Relaxed surfaces of CoSb2 (P21/c)

Miller indices refer to the conventional cell with roughly a = 12.3 Å, b = 6.3 Å, c = 6.4 Å, beta = 105.2°. A slab's termination, or an adsorbate's site, needn't be the most stable one. Unless it was free, the lattice is the bulk crystal's, which may come from another functional.

A (100) slab (8 Co and 16 Sb atoms, net moment 0.1 μB), relaxed in r2SCAN with the first 12 atoms held:
24
Lattice="6.3856 0 0 0 6.4376 0 0 0 24.4352" pbc="T T F"
Sb 2.324 2.276 10.138
Sb 0.868 5.495 10.138
Co 0.029 1.428 10.94
Co 3.164 4.647 10.94
Sb 4.13 0.48 11.428
Sb 5.448 3.699 11.428
Sb 0.92 0.678 13.126
Sb 2.272 3.897 13.126
Co 0 2.957 13.717
Co 3.193 6.176 13.717
Sb 4.113 2.017 14.307
Sb 5.465 5.236 14.307
Sb 1.016 0.156 7.282
Sb 2.176 3.374 7.282
Co 3.214 1.206 7.888
Co 6.364 4.424 7.888
Sb 5.578 2.035 8.506
Sb 4.001 5.254 8.506
Sb 0.9 2.109 16.136
Sb 2.293 5.328 16.136
Co 3.239 1.156 16.389
Co 6.339 4.374 16.389
Sb 5.443 0.152 17.163
Sb 4.135 3.37 17.163

A (001) slab (16 Co and 32 Sb atoms, net moment 4.3 μB), relaxed in r2SCAN:
48
Lattice="6.3856 0 0 0 12.2529 0 0 0 26.3721" pbc="T T F"
Sb 5.356 9.847 7.609
Sb 4.136 0.945 7.778
Sb 2.141 8.668 7.915
Co 3.214 10.926 7.906
Sb 0.941 11.849 8.279
Sb 5.42 4.162 8.517
Co 6.306 1.806 8.631
Co 6.347 7.92 8.756
Sb 2.265 2.715 9.095
Co 3.222 4.956 9.538
Sb 4.017 7.423 9.668
Sb 0.842 5.88 10
Sb 4.126 10.861 10.338
Sb 0.955 9.442 10.721
Co 0.032 11.889 10.734
Sb 5.444 1.948 10.895
Sb 2.263 0.43 11.497
Co 3.197 2.747 11.641
Co 3.254 8.861 11.701
Sb 4.186 5.092 11.798
Sb 0.94 3.572 12.362
Co 0.059 5.858 12.55
Sb 5.583 8.357 12.676
Sb 2.38 6.879 13.087
Sb 5.573 11.775 13.285
Sb 2.39 10.296 13.696
Co 3.252 0.542 13.822
Sb 4.133 2.829 14.011
Sb 0.993 1.308 14.574
Co 0.004 3.654 14.731
Co 0.061 9.792 14.671
Sb 5.456 5.97 14.875
Sb 2.251 4.452 15.477
Co 3.225 6.764 15.638
Sb 4.147 9.212 15.651
Sb 0.934 7.792 16.034
Sb 4.035 0.52 16.372
Sb 0.824 11.231 16.704
Co 0.029 1.444 16.834
Sb 5.458 3.686 17.277
Co 3.155 10.733 17.616
Co 3.113 4.594 17.741
Sb 2.227 2.238 17.856
Sb 4.134 6.804 18.093
Co 0.021 7.727 18.466
Sb 5.334 9.985 18.457
Sb 0.943 5.456 18.594
Sb 2.164 8.806 18.763

A (102) slab (32 Co and 64 Sb atoms, net moment 4.8 μB), relaxed in r2SCAN:
96
Lattice="6.3856 0 0 0 27.0481 0 0 0 25.4644" pbc="T T F"
Sb 5.585 0.564 7.885
Sb 4.3 3.873 7.921
Sb 4.028 14.124 7.862
Sb 5.221 17.416 7.948
Sb 3.553 20.766 8.212
Sb 6.34 7.226 8.35
Co 3.164 11.909 8.506
Co 0.148 25.399 8.531
Co 3.408 1.601 8.576
Sb 5.345 10.845 8.583
Co 6.178 15.153 8.556
Sb 4.385 24.298 8.618
Sb 0.894 12.943 8.673
Sb 1.052 2.557 8.839
Sb 2.139 16.101 8.8
Co 3.001 18.405 8.78
Sb 2.402 26.415 8.75
Co 0.076 4.805 8.851
Sb 0.603 19.451 9.04
Sb 1.179 23.114 8.963
Sb 2.494 5.898 9.095
Sb 2.205 9.682 9.059
Co 5.681 21.565 9.154
Co 6.361 9.116 10.003
Co 3.335 22.629 10.088
Sb 5.338 15.793 10.743
Sb 4.233 2.248 10.759
Sb 5.474 5.532 10.949
Sb 4.02 12.393 10.898
Sb 4.062 19.069 10.9
Sb 5.56 25.89 10.97
Sb 4.037 8.829 11.052
Co 6.323 13.475 11.065
Co 3.262 26.985 11.127
Co 3.087 16.725 11.328
Co 0.08 3.171 11.354
Sb 5.567 22.48 11.365
Co 6.332 19.986 11.529
Co 3.211 6.433 11.554
Sb 0.839 11.039 11.566
Sb 2.155 14.447 11.635
Sb 1.027 0.896 11.669
Sb 2.344 24.575 11.657
Sb 2.33 4.15 11.835
Sb 0.835 17.699 11.844
Sb 0.875 7.543 11.872
Sb 2.324 21.069 11.907
Co 3.224 10.712 12.656
Co 0.031 24.308 12.808
Sb 4.068 0.429 13.592
Sb 5.523 3.823 13.629
Sb 5.517 13.952 13.558
Sb 4.028 17.322 13.621
Sb 4.22 7.076 13.795
Sb 5.537 10.445 13.807
Sb 5.348 20.574 13.83
Co 0.019 1.539 13.91
Co 3.139 15.034 13.936
Sb 4.032 23.981 13.898
Co 3.273 4.801 14.11
Sb 2.374 12.54 14.099
Co 6.28 18.295 14.136
Co 0.069 8.035 14.337
Co 3.13 21.546 14.399
Sb 0.844 26.191 14.412
Sb 2.281 2.441 14.516
Sb 2.368 9.131 14.495
Sb 0.869 15.951 14.564
Sb 0.828 22.627 14.567
Sb 1.04 5.725 14.705
Sb 2.145 19.228 14.722
Co 0.143 12.391 15.376
Co 3.168 25.904 15.461
Co 2.489 13.456 16.311
Sb 5.687 2.074 16.37
Sb 3.796 15.569 16.424
Sb 5.397 25.339 16.405
Sb 4.372 11.907 16.502
Co 3.269 3.168 16.613
Sb 4.245 5.415 16.626
Sb 5.594 8.605 16.714
Co 6.194 16.615 16.685
Sb 5.332 18.919 16.665
Sb 1.192 10.722 16.847
Sb 4.087 22.078 16.791
Co 0.215 6.371 16.888
Co 3.341 9.622 16.933
Co 2.986 19.868 16.908
Sb 2.152 24.175 16.881
Co 6.356 23.111 16.958
Sb 3.147 0.746 17.115
Sb 0.361 14.255 17.253
Sb 1.108 4.1 17.544
Sb 2.029 17.605 17.516
Sb 2.392 7.408 17.579
Sb 0.835 20.896 17.603

A (010) slab (16 Co and 32 Sb atoms, net moment 4.3 μB), relaxed in r2SCAN:
48
Lattice="6.4376 0 0 2.957 11.7481 0 0 0 25.7334" pbc="T T F"
Sb 2.266 0.704 6.927
Sb 3.806 9.739 6.874
Sb 3.618 3.828 7.547
Sb 2.517 6.946 7.694
Co 0.067 0.044 8.138
Co 8.025 9.172 8.128
Co 1.472 2.717 8.221
Co 4.697 5.959 8.488
Sb 5.581 8.371 8.769
Sb 7.064 11.319 8.866
Sb 5.59 2.274 8.99
Sb 7.072 5.127 8.969
Sb 3.886 11.041 10.34
Sb 2.395 2.087 10.398
Sb 2.391 8.014 10.514
Sb 3.753 4.895 10.63
Co 4.715 8.898 11.234
Co 4.678 2.626 11.337
Co 1.46 5.749 11.326
Co 6.168 11.643 11.256
Sb 7.025 3.442 12.122
Sb 5.583 6.533 12.066
Sb 5.496 0.451 12.193
Sb 6.967 9.412 12.185
Sb 2.277 0.451 13.541
Sb 3.749 9.412 13.548
Sb 3.807 3.442 13.611
Sb 2.364 6.533 13.668
Co 1.46 2.626 14.397
Co 4.679 5.749 14.407
Co 7.934 8.898 14.499
Co 2.949 11.643 14.477
Sb 6.972 4.895 15.103
Sb 5.61 8.014 15.219
Sb 5.614 2.087 15.335
Sb 7.105 11.041 15.394
Sb 2.371 2.274 16.743
Sb 3.853 5.127 16.764
Sb 3.846 11.319 16.868
Sb 2.362 8.371 16.964
Co 7.916 5.959 17.245
Co 4.691 2.717 17.513
Co 3.286 0.044 17.596
Co 4.806 9.172 17.606
Sb 5.736 6.946 18.039
Sb 6.837 3.828 18.187
Sb 5.485 0.704 18.806
Sb 7.025 9.739 18.859
